Relaxed surfaces of ZnAlSbSe (R3m)

Miller indices refer to the conventional cell with roughly a = 4.2 Å, c = 20.2 Å. A slab's termination, or an adsorbate's site, needn't be the most stable one. Unless it was free, the lattice is the bulk crystal's, which may come from another functional.

A (11-20) slab (7 Al, 7 Sb, 7 Se and 7 Zn atoms), relaxed in r2SCAN+rVV10:
28
Lattice="7.1891 0 0 -2.4608 6.8569 0 0 0 26.8982" pbc="T T F"
Sb 2.115 6.084 6.689
Se -0.089 2.519 7.296
Al 1.965 3.659 7.6
Zn 6.765 0.094 7.791
Al 1.039 6.695 9.045
Sb 3.576 2.464 9.225
Zn -1.196 3.389 9.324
Se -1.272 5.921 9.364
Al 2.262 3.317 11.343
Sb 2.27 5.936 11.276
Se -0.029 2.494 11.401
Zn 4.726 6.798 11.417
Sb 3.558 2.495 13.449
Zn -1.193 3.368 13.449
Se -1.277 5.918 13.449
Al 1.021 6.74 13.449
Se -0.029 2.494 15.497
Zn 4.726 6.798 15.481
Al 2.262 3.317 15.555
Sb 2.27 5.936 15.623
Se -1.272 5.921 17.535
Zn -1.196 3.389 17.574
Sb 3.576 2.464 17.673
Al 1.039 6.695 17.853
Zn 6.765 0.094 19.107
Al 1.965 3.659 19.298
Se -0.089 2.519 19.603
Sb 2.115 6.084 20.209

A (01-18) slab (7 Al, 7 Sb, 7 Se and 7 Zn atoms), relaxed in r2SCAN+rVV10 with the first 12 atoms held:
28
Lattice="4.2061 0 0 0 11.838 0 0 0 26.8907" pbc="T T F"
Al 0 11.553 11.304
Sb 2.103 1.245 11.377
Zn 0 5.716 11.422
Se 2.103 7.172 11.388
Al 2.103 8.564 13.386
Zn 2.103 2.727 13.504
Se 0 4.183 13.47
Sb 0 10.094 13.459
Al 0 5.575 15.468
Sb 2.103 7.105 15.541
Se 2.103 1.194 15.552
Zn 0 11.576 15.587
Sb 2.103 7.648 6.782
Se 2.103 1.161 7.28
Al 0 6.315 7.531
Zn 0 0.087 7.921
Al 2.103 2.716 9.18
Sb 0 4.29 9.205
Zn 2.103 8.548 9.234
Se 0 10.032 9.409
Se 0 10.034 17.553
Al 2.103 2.523 17.67
Sb 0 4.102 17.659
Zn 2.103 8.576 17.686
Zn 0 6.221 19.179
Al 0 11.768 19.17
Se 2.103 7.36 19.768
Sb 2.103 1.176 20.007
